Relaxed structures from a DFT study of the reaction N-H* + SiH3(NSi2H6) → N-SiH2(NSi2H6)* + H2 (first ligand exchange) on β-Si3N4(0001) with 6.0 NH2 and 6.0 NH per nm²

They can include metastable forms and reference structures, such as a clean host or a free molecule. Learned potentials proposed many of the starting structures, and made any amorphous part.

A slab (H54N70Si48), relaxed in r2SCAN+rVV10 with the first 60 atoms held:
172
Lattice="13.1581 0 0 -6.5791 11.3953 0 0 0 27.5" pbc="T T F"
H 10.907 0.976 6
H 6.859 1.361 6
H 1.971 1.461 6
H 4.328 4.775 6
H 0.28 5.159 6
H 8.55 5.26 6
H -2.251 8.573 6
H 6.859 8.958 6
H 1.971 9.058 6
H 4.546 1.866 6.36
H -0.657 2.727 6.36
H 9.269 3.005 6.359
H -2.033 5.664 6.36
H 5.922 6.525 6.36
H 2.689 6.803 6.359
H 4.546 9.463 6.36
H -0.657 10.323 6.36
H -3.89 10.602 6.359
N 8.772 0 7.197
Si 10.487 0.212 7.197
Si 7.731 1.379 7.197
Si 1.52 2.207 7.197
N -0.203 2.392 7.197
N 4.609 2.426 7.197
N 8.752 2.779 7.197
N 2.193 3.798 7.197
Si 3.908 4.011 7.197
Si 1.152 5.177 7.197
Si 8.099 6.006 7.197
N -1.97 6.225 7.197
N 6.376 6.191 7.197
N 2.173 6.577 7.197
N -4.386 7.597 7.197
Si -2.672 7.809 7.197
Si 7.731 8.975 7.197
Si 1.52 9.804 7.197
N -0.203 9.989 7.197
N 4.609 10.023 7.197
N -4.406 10.375 7.197
N 4.386 0 8.649
N 10.985 1.02 8.649
N 1.97 1.372 8.649
N 6.783 1.406 8.649
Si 5.059 1.591 8.649
Si -1.152 2.42 8.649
Si 9.251 3.586 8.649
N -2.193 3.799 8.649
N 4.406 4.818 8.649
N 0.203 5.205 8.649
N 8.549 5.171 8.649
Si -1.52 5.389 8.649
Si 5.427 6.218 8.649
Si 2.672 7.384 8.649
N 4.386 7.597 8.649
N -2.173 8.617 8.649
N 1.97 8.969 8.649
N 6.782 9.003 8.649
Si 5.059 9.188 8.649
Si -1.152 10.017 8.649
Si -3.908 11.183 8.649
N 8.772 -0.001 10.132
Si 10.493 0.2 10.103
Si 7.739 1.391 10.102
Si 1.505 2.209 10.101
N -0.22 2.392 10.095
N 4.618 2.414 10.093
N 8.76 2.792 10.095
N 2.193 3.799 10.13
Si 3.914 3.999 10.102
Si 1.159 5.189 10.102
Si 8.085 6.006 10.103
N -1.962 6.211 10.095
N 6.359 6.191 10.096
N 2.181 6.591 10.096
N -4.386 7.597 10.13
Si -2.665 7.796 10.102
Si 7.739 8.987 10.1
Si 1.506 9.804 10.102
N -0.218 9.987 10.093
N 4.617 10.009 10.095
N -4.399 10.389 10.092
N 4.386 0.002 11.638
N 10.989 1.001 11.558
N 1.951 1.377 11.555
N 6.796 1.421 11.556
Si 5.076 1.586 11.552
Si -1.164 2.407 11.557
Si 9.246 3.602 11.557
N -2.193 3.798 11.649
N 4.412 4.799 11.557
N 0.217 5.219 11.558
N 8.529 5.175 11.557
Si -1.503 5.385 11.557
Si 5.416 6.206 11.559
Si 2.667 7.398 11.558
N -2.167 8.598 11.555
N 1.951 8.972 11.561
N 6.796 9.017 11.556
Si 5.076 9.183 11.556
Si -1.167 10.007 11.551
Si -3.91 11.202 11.55
N 4.386 7.596 11.652
N -0.158 2.419 12.938
N 4.56 2.446 12.934
N 8.754 2.724 12.938
N 6.422 6.222 12.941
N -2.015 6.251 12.939
N 2.176 6.524 12.942
N -0.165 10.029 12.932
N 4.559 10.049 12.937
N -4.395 10.323 12.93
Si 10.474 0.228 13.023
Si 7.722 1.364 13.021
Si 1.536 2.207 13.02
Si 3.897 4.018 13.018
Si 1.145 5.16 13.021
Si 8.118 6.008 13.022
Si -2.679 7.824 13.02
Si 7.734 8.963 13.011
Si 1.527 9.81 13.016
N 2.193 3.797 13.182
N -4.384 7.597 13.18
N 2.19 11.393 13.187
H 4.147 1.813 13.618
H 9.508 2.682 13.623
H -0.499 3.093 13.623
H -2.433 5.619 13.621
H 2.93 6.481 13.627
H 6.074 6.884 13.633
H 4.186 9.418 13.642
H -3.641 10.282 13.615
H -0.505 10.708 13.612
N 10.914 1.133 14.428
N 6.722 1.295 14.429
N 2.097 1.376 14.428
N 4.345 4.907 14.426
N 0.145 5.091 14.429
N 8.68 5.179 14.428
N -2.245 8.726 14.429
N 6.751 8.937 14.436
H 1.654 8.013 14.511
N 2.008 8.961 14.459
H 1.783 0.426 14.568
H 11.895 1.336 14.56
H 6.055 2.041 14.562
H 8.367 4.229 14.569
H 5.324 5.106 14.57
H -0.528 5.832 14.564
H -1.268 8.937 14.567
H 6.143 9.739 14.554
H 10.491 0.799 15.283
H 7.224 1.094 15.283
H 2.038 1.913 15.282
H 3.899 4.608 15.282
H 0.634 4.871 15.285
H 8.624 5.719 15.281
H -2.68 8.404 15.282
H 7.295 8.783 15.276
H 1.724 9.478 15.284
H 4.333 7.467 15.397
H 4.275 9.885 15.974
Si 4.244 8.483 16.459
H 5.929 5.82 16.831
H 7.948 7.129 17.006
H 2.992 8.299 17.244
H 6.804 10.72 17.33
N 5.632 8.331 17.52
Si 6.594 6.902 17.595
Si 6.181 9.776 18.299
H 6.804 6.458 18.995
H 5.049 10.478 18.954
H 7.198 9.408 19.316

A slab (H54N70Si48), relaxed in r2SCAN+rVV10 with the first 60 atoms held:
172
Lattice="13.1581 0 0 -6.5791 11.3953 0 0 0 27.5" pbc="T T F"
H 10.907 0.976 6
H 6.859 1.361 6
H 1.971 1.461 6
H 4.328 4.775 6
H 0.28 5.159 6
H 8.55 5.26 6
H -2.251 8.573 6
H 6.859 8.958 6
H 1.971 9.058 6
H 4.546 1.866 6.36
H -0.657 2.727 6.36
H 9.269 3.005 6.359
H -2.033 5.664 6.36
H 5.922 6.525 6.36
H 2.689 6.803 6.359
H 4.546 9.463 6.36
H -0.657 10.323 6.36
H -3.89 10.602 6.359
N 8.772 0 7.197
Si 10.487 0.212 7.197
Si 7.731 1.379 7.197
Si 1.52 2.207 7.197
N -0.203 2.392 7.197
N 4.609 2.426 7.197
N 8.752 2.779 7.197
N 2.193 3.798 7.197
Si 3.908 4.011 7.197
Si 1.152 5.177 7.197
Si 8.099 6.006 7.197
N -1.97 6.225 7.197
N 6.376 6.191 7.197
N 2.173 6.577 7.197
N -4.386 7.597 7.197
Si -2.672 7.809 7.197
Si 7.731 8.975 7.197
Si 1.52 9.804 7.197
N -0.203 9.989 7.197
N 4.609 10.023 7.197
N -4.406 10.375 7.197
N 4.386 0 8.649
N 10.985 1.02 8.649
N 1.97 1.372 8.649
N 6.783 1.406 8.649
Si 5.059 1.591 8.649
Si -1.152 2.42 8.649
Si 9.251 3.586 8.649
N -2.193 3.799 8.649
N 4.406 4.818 8.649
N 0.203 5.205 8.649
N 8.549 5.171 8.649
Si -1.52 5.389 8.649
Si 5.427 6.218 8.649
Si 2.672 7.384 8.649
N 4.386 7.597 8.649
N -2.173 8.617 8.649
N 1.97 8.969 8.649
N 6.782 9.003 8.649
Si 5.059 9.188 8.649
Si -1.152 10.017 8.649
Si -3.908 11.183 8.649
N 8.772 0 10.132
Si 10.493 0.2 10.102
Si 7.739 1.391 10.102
Si 1.505 2.208 10.101
N -0.22 2.392 10.095
N 4.618 2.414 10.093
N 8.76 2.792 10.095
N 2.193 3.799 10.13
Si 3.914 3.999 10.102
Si 1.159 5.189 10.102
Si 8.085 6.006 10.102
N -1.962 6.211 10.095
N 6.359 6.191 10.096
N 2.181 6.591 10.096
N -4.386 7.597 10.13
Si -2.665 7.796 10.102
Si 7.738 8.987 10.101
Si 1.507 9.805 10.102
N -0.218 9.987 10.093
N 4.617 10.009 10.095
N -4.4 10.389 10.093
N 4.386 0.002 11.64
N 10.989 1.001 11.557
N 1.951 1.376 11.555
N 6.796 1.421 11.556
Si 5.076 1.587 11.553
Si -1.164 2.408 11.556
Si 9.246 3.602 11.557
N -2.193 3.799 11.649
N 4.412 4.8 11.557
N 0.217 5.219 11.556
N 8.53 5.175 11.557
Si -1.503 5.386 11.557
Si 5.416 6.205 11.559
Si 2.667 7.398 11.559
N -2.166 8.599 11.555
N 1.952 8.973 11.56
N 6.794 9.016 11.557
Si 5.074 9.183 11.556
Si -1.166 10.006 11.552
Si -3.91 11.201 11.551
N 4.386 7.596 11.653
N -0.158 2.419 12.937
N 4.56 2.447 12.934
N 8.753 2.725 12.938
N 6.424 6.221 12.942
N -2.013 6.252 12.938
N 2.173 6.525 12.943
N -0.164 10.027 12.934
N 4.557 10.048 12.937
N -4.394 10.321 12.931
Si 10.474 0.229 13.023
Si 7.722 1.365 13.02
Si 1.536 2.207 13.019
Si 3.896 4.019 13.018
Si 1.144 5.16 13.021
Si 8.119 6.008 13.022
Si -2.678 7.824 13.019
Si 7.733 8.962 13.012
Si 1.529 9.811 13.016
N 8.77 0 13.184
N 2.192 3.797 13.182
N -4.383 7.597 13.179
H 4.146 1.814 13.618
H 9.507 2.684 13.624
H -0.497 3.097 13.619
H -2.432 5.619 13.62
H 2.929 6.48 13.627
H 6.075 6.877 13.638
H 4.171 9.419 13.637
H -3.637 10.276 13.613
H -0.503 10.707 13.614
N 10.914 1.134 14.427
N 6.722 1.295 14.429
N 2.098 1.375 14.425
N 4.342 4.911 14.424
N 0.141 5.084 14.425
N 8.689 5.181 14.427
N -2.246 8.726 14.429
N 6.75 8.94 14.441
H 1.68 8.019 14.52
N 2.026 8.969 14.456
H 6.117 9.726 14.527
H 1.791 0.422 14.558
H 11.895 1.342 14.552
H 6.055 2.042 14.561
H 8.372 4.234 14.578
H 5.322 5.11 14.567
H -0.529 5.825 14.57
H -1.269 8.937 14.569
H 10.5 0.792 15.283
H 7.224 1.095 15.284
H 2.039 1.907 15.282
H 3.897 4.614 15.281
H 0.623 4.842 15.279
H 8.647 5.73 15.274
H -2.683 8.403 15.281
H 7.312 8.851 15.279
H 1.76 9.489 15.285
H 4.284 7.438 15.517
H 4.405 9.874 15.948
Si 4.262 8.516 16.521
H 6.144 5.867 16.614
H 7.991 7.395 16.839
H 2.987 8.499 17.291
Si 6.71 6.945 17.458
N 5.576 8.232 17.644
H 5.055 10.563 18.707
H 7.059 6.399 18.796
Si 5.727 9.276 19.018
H 7.163 9.524 19.307
H 5.104 8.699 20.236

A slab (H54N70Si48), relaxed in r2SCAN+rVV10 with the first 60 atoms held:
172
Lattice="13.1581 0 0 -6.5791 11.3953 0 0 0 27.5" pbc="T T F"
H 10.907 0.976 6
H 6.859 1.361 6
H 1.971 1.461 6
H 4.328 4.775 6
H 0.28 5.159 6
H 8.55 5.26 6
H -2.251 8.573 6
H 6.859 8.958 6
H 1.971 9.058 6
H 4.546 1.866 6.36
H -0.657 2.727 6.36
H 9.269 3.005 6.359
H -2.033 5.664 6.36
H 5.922 6.525 6.36
H 2.689 6.803 6.359
H 4.546 9.463 6.36
H -0.657 10.323 6.36
H -3.89 10.602 6.359
N 8.772 0 7.197
Si 10.487 0.212 7.197
Si 7.731 1.379 7.197
Si 1.52 2.207 7.197
N -0.203 2.392 7.197
N 4.609 2.426 7.197
N 8.752 2.779 7.197
N 2.193 3.798 7.197
Si 3.908 4.011 7.197
Si 1.152 5.177 7.197
Si 8.099 6.006 7.197
N -1.97 6.225 7.197
N 6.376 6.191 7.197
N 2.173 6.577 7.197
N -4.386 7.597 7.197
Si -2.672 7.809 7.197
Si 7.731 8.975 7.197
Si 1.52 9.804 7.197
N -0.203 9.989 7.197
N 4.609 10.023 7.197
N -4.406 10.375 7.197
N 4.386 0 8.649
N 10.985 1.02 8.649
N 1.97 1.372 8.649
N 6.783 1.406 8.649
Si 5.059 1.591 8.649
Si -1.152 2.42 8.649
Si 9.251 3.586 8.649
N -2.193 3.799 8.649
N 4.406 4.818 8.649
N 0.203 5.205 8.649
N 8.549 5.171 8.649
Si -1.52 5.389 8.649
Si 5.427 6.218 8.649
Si 2.672 7.384 8.649
N 4.386 7.597 8.649
N -2.173 8.617 8.649
N 1.97 8.969 8.649
N 6.782 9.003 8.649
Si 5.059 9.188 8.649
Si -1.152 10.017 8.649
Si -3.908 11.183 8.649
N 8.772 0 10.13
Si 10.493 0.2 10.1
Si 7.738 1.39 10.102
Si 1.506 2.208 10.101
N -0.219 2.392 10.094
N 4.618 2.413 10.095
N 8.759 2.793 10.095
N 2.193 3.799 10.131
Si 3.914 3.999 10.102
Si 1.159 5.189 10.102
Si 8.085 6.006 10.102
N -1.962 6.211 10.095
N 6.36 6.19 10.095
N 2.181 6.591 10.095
N -4.386 7.597 10.131
Si -2.665 7.797 10.102
Si 7.738 8.987 10.102
Si 1.506 9.805 10.101
N -0.219 9.989 10.095
N 4.617 10.009 10.095
N -4.399 10.389 10.095
N 4.386 0 11.649
N 10.991 1.002 11.552
N 1.953 1.377 11.555
N 6.795 1.419 11.556
Si 5.075 1.587 11.556
Si -1.163 2.409 11.556
Si 9.246 3.601 11.557
N 4.412 4.801 11.556
N 0.216 5.218 11.556
N 8.532 5.175 11.557
Si -1.504 5.386 11.556
Si 5.416 6.207 11.557
Si 2.667 7.4 11.556
N 4.386 7.597 11.65
N -2.169 8.6 11.556
N 1.952 8.973 11.556
N 6.795 9.016 11.557
Si 5.075 9.184 11.557
Si -1.164 10.006 11.556
Si -3.912 11.198 11.556
N -2.193 3.798 11.65
N -0.154 2.424 12.936
N 4.564 2.453 12.938
N 8.751 2.726 12.938
N 6.422 6.218 12.939
N -2.017 6.251 12.938
N 2.175 6.523 12.937
N -0.158 10.018 12.937
N 4.561 10.05 12.939
N -4.406 10.323 12.938
Si 10.474 0.227 13.013
Si 7.722 1.363 13.021
Si 1.54 2.21 13.018
Si 3.899 4.026 13.02
Si 1.145 5.161 13.018
Si 8.117 6.007 13.02
Si -2.682 7.824 13.019
Si 7.723 8.96 13.02
Si 1.536 9.805 13.019
N 8.771 0 13.185
N 2.195 3.799 13.184
N -4.386 7.597 13.184
H 4.151 1.82 13.623
H 9.509 2.679 13.619
H -0.488 3.109 13.614
H -2.435 5.618 13.62
H 2.931 6.48 13.62
H 6.082 6.895 13.621
H 4.148 9.419 13.625
H -3.652 10.281 13.623
H -0.498 10.695 13.62
N 10.925 1.145 14.402
N 6.724 1.29 14.43
N 2.101 1.379 14.427
N 4.338 4.928 14.428
N 0.144 5.09 14.426
N 8.678 5.176 14.43
N -2.242 8.726 14.427
N 6.722 8.891 14.429
N 2.09 8.969 14.427
H 11.904 1.367 14.511
H 1.772 8.018 14.55
H 1.782 0.432 14.569
H 6.061 2.04 14.571
H 8.362 4.226 14.566
H 5.318 5.133 14.562
H -0.526 5.833 14.561
H -1.262 8.932 14.561
H 6.06 9.641 14.568
H 10.505 0.855 15.273
H 7.224 1.075 15.282
H 2.035 1.923 15.276
H 3.906 4.606 15.282
H 0.64 4.878 15.281
H 8.609 5.714 15.282
H -2.673 8.402 15.282
H 7.221 8.678 15.282
H 2 9.502 15.281
H -0.282 2.291 16.626
H 4.526 9.748 16.653
H 8.921 2.229 16.82
H -6.405 11.32 16.953
H 2.358 10.609 17.335
Si -0.485 1.126 17.522
N 10.979 0.782 17.69
Si 3.807 10.546 17.673
Si 9.857 2.08 17.965
H 10.633 3.332 18.14
H 0.14 1.44 18.834
H 3.944 9.884 18.995
H 9.051 1.823 19.185

A slab (H54N70Si48), relaxed in r2SCAN+rVV10 with the first 60 atoms held:
172
Lattice="13.1581 0 0 -6.5791 11.3953 0 0 0 27.5" pbc="T T F"
H 10.907 0.976 6
H 6.859 1.361 6
H 1.971 1.461 6
H 4.328 4.775 6
H 0.28 5.159 6
H 8.55 5.26 6
H -2.251 8.573 6
H 6.859 8.958 6
H 1.971 9.058 6
H 4.546 1.866 6.36
H -0.657 2.727 6.36
H 9.268 3.005 6.359
H -2.033 5.664 6.36
H 5.922 6.525 6.36
H 2.69 6.803 6.359
H 4.546 9.463 6.36
H -0.657 10.323 6.36
H -3.89 10.602 6.359
N 8.772 0 7.197
Si 10.487 0.212 7.197
Si 7.731 1.378 7.197
Si 1.52 2.207 7.197
N -0.203 2.392 7.197
N 4.609 2.426 7.197
N 8.752 2.779 7.197
N 2.193 3.798 7.197
Si 3.908 4.011 7.197
Si 1.152 5.177 7.197
Si 8.099 6.006 7.197
N -1.97 6.225 7.197
N 6.376 6.19 7.197
N 2.173 6.577 7.197
N -4.386 7.597 7.197
Si -2.672 7.809 7.197
Si 7.731 8.975 7.197
Si 1.52 9.804 7.197
N -0.203 9.989 7.197
N 4.609 10.023 7.197
N -4.406 10.375 7.197
N 4.386 0 8.649
N 10.985 1.02 8.649
N 1.97 1.372 8.649
N 6.782 1.406 8.649
Si 5.059 1.591 8.649
Si -1.152 2.42 8.649
Si 9.251 3.586 8.649
N -2.193 3.798 8.649
N 4.406 4.818 8.649
N 0.203 5.205 8.649
N 8.549 5.171 8.649
Si -1.52 5.39 8.649
Si 5.427 6.218 8.649
Si 2.672 7.384 8.649
N 4.386 7.597 8.649
N -2.173 8.617 8.649
N 1.97 8.969 8.649
N 6.782 9.003 8.649
Si 5.059 9.188 8.649
Si -1.152 10.017 8.649
Si -3.908 11.183 8.649
N 8.772 0 10.131
Si 10.493 0.201 10.103
Si 7.738 1.391 10.102
Si 1.505 2.209 10.102
N -0.22 2.392 10.095
N 4.618 2.414 10.093
N 8.76 2.793 10.095
N 2.193 3.799 10.13
Si 3.914 3.999 10.102
Si 1.159 5.189 10.103
Si 8.085 6.006 10.103
N -1.962 6.211 10.095
N 6.359 6.191 10.097
N 2.181 6.591 10.096
N -4.386 7.597 10.13
Si -2.665 7.797 10.102
Si 7.738 8.987 10.102
Si 1.506 9.805 10.102
N -0.218 9.987 10.094
N 4.616 10.009 10.096
N -4.4 10.389 10.093
N 4.386 0.001 11.639
N 10.989 1.001 11.558
N 1.95 1.377 11.555
N 6.795 1.421 11.556
Si 5.076 1.586 11.552
Si -1.165 2.408 11.557
Si 9.245 3.603 11.558
N -2.193 3.799 11.649
N 4.412 4.799 11.557
N 0.217 5.22 11.558
N 8.529 5.176 11.557
Si -1.504 5.386 11.557
Si 5.416 6.205 11.56
Si 2.667 7.399 11.558
N -2.167 8.599 11.556
N 1.952 8.972 11.56
N 6.794 9.017 11.558
Si 5.074 9.183 11.557
Si -1.166 10.006 11.552
Si -3.911 11.201 11.551
N 4.386 7.596 11.653
N -0.158 2.42 12.938
N 4.559 2.446 12.934
N 8.753 2.725 12.938
N 6.423 6.221 12.943
N -2.015 6.252 12.939
N 2.175 6.525 12.943
N -0.164 10.027 12.933
N 4.557 10.048 12.937
N -4.394 10.322 12.932
Si 10.473 0.228 13.023
Si 7.722 1.365 13.02
Si 1.536 2.208 13.019
Si 3.896 4.018 13.017
Si 1.144 5.161 13.022
Si 8.119 6.008 13.022
Si -2.679 7.824 13.02
Si 7.733 8.963 13.014
Si 1.529 9.811 13.015
N 8.769 0 13.184
N 2.192 3.797 13.181
N -4.384 7.598 13.181
H 4.145 1.813 13.617
H 9.506 2.684 13.624
H -0.498 3.096 13.622
H -2.434 5.619 13.621
H 2.929 6.481 13.627
H 6.075 6.879 13.637
H 4.174 9.419 13.639
H -3.637 10.277 13.613
H -0.503 10.707 13.613
N 10.914 1.132 14.428
N 6.722 1.295 14.429
N 2.098 1.376 14.426
N 4.343 4.906 14.425
N 0.145 5.092 14.429
N 8.689 5.18 14.426
N -2.246 8.726 14.429
N 6.749 8.944 14.442
H 1.67 8.019 14.518
N 2.022 8.967 14.456
H 6.119 9.731 14.532
H 1.791 0.423 14.56
H 11.894 1.339 14.555
H 6.053 2.04 14.561
H 8.371 4.233 14.576
H 5.322 5.107 14.568
H -0.528 5.832 14.564
H -1.268 8.938 14.568
H 10.498 0.791 15.283
H 7.223 1.095 15.284
H 2.037 1.909 15.282
H 3.9 4.605 15.281
H 0.635 4.875 15.286
H 8.646 5.727 15.274
H -2.682 8.406 15.282
H 7.306 8.843 15.282
H 1.752 9.488 15.283
H 4.312 7.422 15.439
H 4.366 9.838 15.98
Si 4.231 8.453 16.488
H 6.157 5.799 16.611
H 7.952 7.385 16.823
H 2.933 8.367 17.215
Si 6.687 6.9 17.448
N 5.514 8.148 17.643
H 7.055 6.372 18.788
H 4.789 10.356 18.835
Si 5.577 9.121 19.075
H 6.983 9.486 19.388
H 5.011 8.418 20.255

A slab (H52N70Si48), relaxed in r2SCAN+rVV10 with the first 60 atoms held:
170
Lattice="13.1581 0 0 -6.5791 11.3953 0 0 0 27.5" pbc="T T F"
H 10.907 0.976 6
H 6.859 1.361 6
H 1.971 1.461 6
H 4.328 4.775 6
H 0.28 5.159 6
H 8.55 5.26 6
H -2.251 8.573 6
H 6.859 8.958 6
H 1.971 9.058 6
H 4.546 1.866 6.36
H -0.657 2.727 6.36
H 9.269 3.005 6.359
H -2.033 5.664 6.36
H 5.922 6.525 6.36
H 2.689 6.803 6.359
H 4.546 9.463 6.36
H -0.657 10.323 6.36
H -3.89 10.602 6.359
N 8.772 0 7.197
Si 10.487 0.212 7.197
Si 7.731 1.379 7.197
Si 1.52 2.207 7.197
N -0.203 2.392 7.197
N 4.609 2.426 7.197
N 8.752 2.779 7.197
N 2.193 3.798 7.197
Si 3.908 4.011 7.197
Si 1.152 5.177 7.197
Si 8.099 6.006 7.197
N -1.97 6.225 7.197
N 6.376 6.191 7.197
N 2.173 6.577 7.197
N -4.386 7.597 7.197
Si -2.672 7.809 7.197
Si 7.731 8.975 7.197
Si 1.52 9.804 7.197
N -0.203 9.989 7.197
N 4.609 10.023 7.197
N -4.406 10.375 7.197
N 4.386 0 8.649
N 10.985 1.02 8.649
N 1.97 1.372 8.649
N 6.783 1.406 8.649
Si 5.059 1.591 8.649
Si -1.152 2.42 8.649
Si 9.251 3.586 8.649
N -2.193 3.799 8.649
N 4.406 4.818 8.649
N 0.203 5.205 8.649
N 8.549 5.171 8.649
Si -1.52 5.389 8.649
Si 5.427 6.218 8.649
Si 2.672 7.384 8.649
N 4.386 7.597 8.649
N -2.173 8.617 8.649
N 1.97 8.969 8.649
N 6.782 9.003 8.649
Si 5.059 9.188 8.649
Si -1.152 10.017 8.649
Si -3.908 11.183 8.649
Si 10.492 0.201 10.102
Si 7.738 1.39 10.103
Si 1.506 2.208 10.102
N -0.219 2.392 10.095
N 4.619 2.414 10.095
N 8.76 2.792 10.095
N 2.193 3.799 10.131
Si 3.914 3.998 10.102
Si 1.159 5.189 10.102
Si 8.086 6.006 10.102
N -1.961 6.211 10.095
N 6.36 6.19 10.095
N 2.182 6.591 10.095
N -4.385 7.596 10.13
Si -2.665 7.797 10.102
Si 7.74 8.986 10.101
Si 1.504 9.803 10.102
N -0.22 9.988 10.093
N 4.617 10.01 10.095
N -4.399 10.389 10.094
N 2.192 11.393 10.133
N 4.383 0.002 11.645
N 10.987 1.004 11.555
N 1.951 1.377 11.556
N 6.797 1.419 11.558
Si 5.077 1.587 11.557
Si -1.164 2.409 11.557
Si 9.245 3.602 11.557
N -2.193 3.799 11.649
N 4.411 4.801 11.556
N 0.217 5.221 11.557
N 8.531 5.175 11.556
Si -1.505 5.386 11.557
Si 5.419 6.206 11.557
Si 2.67 7.4 11.555
N -2.17 8.6 11.555
N 1.947 8.97 11.56
N 6.797 9.013 11.555
Si 5.08 9.184 11.552
Si -1.168 10.008 11.552
Si -3.914 11.2 11.556
N 4.389 7.598 11.652
N -0.157 2.419 12.937
N 4.568 2.452 12.94
N 8.749 2.726 12.938
N 6.423 6.217 12.939
N -2.016 6.253 12.937
N 2.191 6.514 12.943
N -0.162 10.028 12.928
N 4.571 10.06 12.93
N -4.407 10.324 12.938
Si 10.477 0.235 13.022
Si 7.719 1.365 13.027
Si 1.537 2.206 13.021
Si 3.9 4.02 13.018
Si 1.144 5.155 13.019
Si 8.119 6.006 13.022
Si -2.68 7.826 13.021
Si 7.724 8.96 13.021
Si 1.527 9.817 13.016
N 8.774 0.001 13.191
N 2.195 3.796 13.18
N -4.386 7.597 13.185
H 4.16 1.818 13.627
H 9.501 2.691 13.626
H -0.501 3.088 13.625
H -2.419 5.621 13.627
H 2.982 6.401 13.581
H 6.082 6.892 13.622
H -3.653 10.284 13.623
H -0.51 10.69 13.621
H 4.257 9.422 13.653
H 1.857 7.934 14.304
N 10.913 1.133 14.429
N 6.727 1.286 14.433
N 2.099 1.378 14.429
N 4.329 4.933 14.423
N 0.146 5.093 14.427
N 8.68 5.176 14.428
N -2.236 8.728 14.426
N 1.969 8.94 14.434
N 6.723 8.892 14.431
H 1.786 0.429 14.569
H 11.89 1.332 14.583
H 6.069 2.031 14.607
H 8.364 4.229 14.575
H 5.306 5.144 14.567
H -0.51 5.848 14.566
H -1.255 8.926 14.567
H 6.102 9.668 14.609
H 10.448 0.853 15.281
H 7.196 0.986 15.276
H 2.044 1.916 15.282
H 3.888 4.623 15.278
H 0.645 4.887 15.282
H 8.644 5.716 15.282
H -2.67 8.415 15.283
H 7.21 8.619 15.273
Si 2.492 9.453 15.966
H 3.968 9.659 16.066
H 1.849 10.742 16.343
H 4.462 7.069 16.777
H -0.07 6.703 17.018
N 2.122 8.234 17.146
H -0.34 9.101 17.096
Si 0.472 7.961 17.593
Si 3.378 7.223 17.778
H 2.798 5.885 18.081
H 3.962 7.757 19.035
H 0.343 7.866 19.071
